Relaxed structures: Pm-3m LiTl(110) on P63mc AlN(11-20)

3 cells of LiTl(110) on 2 of AlN(11-20), with [1-10] along [0001]; the film is strained by +4.4% and +2.5% in the plane and −2.0% along its normal. The learned potential PET-MAD placed the film on the substrate, for up to three pairs of terminations. DFT then relaxed up to 6 Å on each side of the interface, with the rest of the substrate held and the rest of the film rigid, and the same atoms of each slab alone.

The interface (48 Al, 15 Li, 48 N and 15 Tl atoms), relaxed in r2SCAN+rVV10:
126
Lattice="4.9718 0 0 0 10.7442 0 0 0 43.2" pbc="T T F"
N 3.107 0.896 7.184
N 0.623 4.478 7.185
N 3.107 6.269 7.184
N 0.623 9.85 7.185
Al 4.869 0.734 7.355
Al 2.385 4.64 7.352
Al 4.869 6.106 7.355
Al 2.385 10.012 7.352
N 0.591 1.79 8.705
Al 2.488 1.804 8.667
Al 0.001 3.568 8.666
N 3.077 3.582 8.703
N 0.591 7.162 8.705
Al 2.488 7.176 8.667
Al 0.001 8.94 8.666
N 3.077 8.954 8.703
N 3.063 0.905 10.26
Al 4.963 0.891 10.279
N 0.577 4.468 10.26
Al 2.478 4.482 10.278
N 3.063 6.277 10.26
Al 4.963 6.263 10.279
N 0.577 9.84 10.26
Al 2.478 9.854 10.278
N 0.582 1.79 11.812
Al 2.478 1.794 11.815
N 3.068 3.582 11.812
Al 4.963 3.579 11.814
N 0.582 7.162 11.812
Al 2.478 7.166 11.815
N 3.068 8.954 11.812
Al 4.963 8.951 11.814
N 3.066 0.895 13.361
Al 4.963 0.895 13.361
N 0.58 4.477 13.361
Al 2.478 4.477 13.361
N 3.066 6.267 13.361
Al 4.963 6.267 13.361
N 0.58 9.849 13.361
Al 2.478 9.849 13.361
N 0.58 1.791 14.912
Al 2.478 1.791 14.912
N 3.066 3.581 14.912
Al 4.963 3.581 14.912
N 0.58 7.163 14.912
Al 2.478 7.163 14.912
N 3.066 8.954 14.912
Al 4.963 8.954 14.912
N 3.066 0.895 16.462
Al 4.963 0.895 16.462
N 0.58 4.477 16.462
Al 2.478 4.477 16.462
N 3.066 6.267 16.462
Al 4.963 6.267 16.462
N 0.58 9.849 16.462
Al 2.478 9.849 16.462
N 0.58 1.791 18.013
Al 2.478 1.791 18.013
N 3.066 3.581 18.013
Al 4.963 3.581 18.013
N 0.58 7.163 18.013
Al 2.478 7.163 18.013
N 3.066 8.954 18.013
Al 4.963 8.954 18.013
N 3.067 0.896 19.564
Al 4.964 0.898 19.566
N 0.58 4.476 19.572
Al 2.479 4.475 19.57
N 3.065 6.265 19.572
Al 4.963 6.267 19.569
Al 2.477 9.849 19.557
N 0.581 9.85 19.563
N 0.582 1.793 21.115
Al 2.478 1.797 21.11
N 3.067 3.589 21.13
Al 4.965 3.582 21.123
N 0.575 7.153 21.129
Al 2.475 7.153 21.126
N 3.066 8.944 21.094
Al 4.96 8.947 21.102
N 3.081 0.882 22.65
Al 2.482 9.854 22.641
Al 0 0.9 22.686
N 0.59 4.484 22.697
Al 2.484 4.462 22.711
N 3.063 6.248 22.705
Al 4.959 6.268 22.707
N 0.596 9.862 22.652
N 3.105 8.927 24.105
Al 4.919 8.888 24.097
N 0.615 1.797 24.19
Al 2.447 1.777 24.163
N 3.118 3.506 24.197
Al 4.946 3.492 24.154
N 0.584 7.183 24.216
Al 2.415 7.237 24.165
Li 0.17 1.115 25.947
Li 0.159 6.255 25.88
Tl 2.656 10.369 26.129
Tl 2.245 4.257 26.346
Tl 2.698 7.367 27.069
Li 0.225 9.048 27.122
Tl 4.812 3.637 28.402
Li 2.393 1.946 28.765
Tl 4.946 0.327 28.942
Li 2.475 5.298 29.049
Tl 0.133 6.974 28.987
Li 2.54 9.284 28.99
Tl 2.594 0.125 31.308
Li 0.108 1.915 31.308
Tl 2.594 3.706 31.308
Li 0.108 5.497 31.308
Tl 2.594 7.287 31.308
Li 0.108 9.078 31.308
Li 2.59 1.916 33.566
Li 2.59 5.497 33.566
Li 2.59 9.079 33.566
Tl 0.101 0.122 33.736
Tl 0.101 3.703 33.736
Tl 0.101 7.284 33.736
Tl 2.577 0.119 35.951
Tl 2.577 3.701 35.951
Tl 2.577 7.282 35.951
Li 0.094 1.914 36.06
Li 0.094 5.495 36.06
Li 0.094 9.077 36.06

The strained slab of Pm-3m LiTl(110) alone (15 Li and 15 Tl atoms), relaxed in r2SCAN+rVV10:
30
Lattice="4.9718 0 0 0 10.7442 0 0 0 23.04" pbc="T T F"
Li 0.012 1.855 6.793
Li 0.012 5.437 6.793
Li 0.012 9.018 6.793
Tl 2.498 0.064 6.88
Tl 2.498 3.645 6.88
Tl 2.498 7.226 6.88
Tl 0.015 0.065 9.138
Tl 0.015 3.646 9.138
Tl 0.015 7.228 9.138
Li 2.503 1.855 9.259
Li 2.503 5.437 9.259
Li 2.503 9.018 9.259
Tl 2.511 0.066 11.514
Li 0.026 1.856 11.514
Tl 2.511 3.647 11.514
Li 0.026 5.438 11.514
Tl 2.511 7.228 11.514
Li 0.026 9.019 11.514
Li 2.508 1.857 13.772
Li 2.508 5.438 13.772
Li 2.508 9.02 13.772
Tl 0.019 0.063 13.941
Tl 0.019 3.644 13.941
Tl 0.019 7.225 13.941
Tl 2.495 0.06 16.157
Tl 2.495 3.642 16.157
Tl 2.495 7.223 16.157
Li 0.012 1.855 16.266
Li 0.012 5.436 16.266
Li 0.012 9.018 16.266
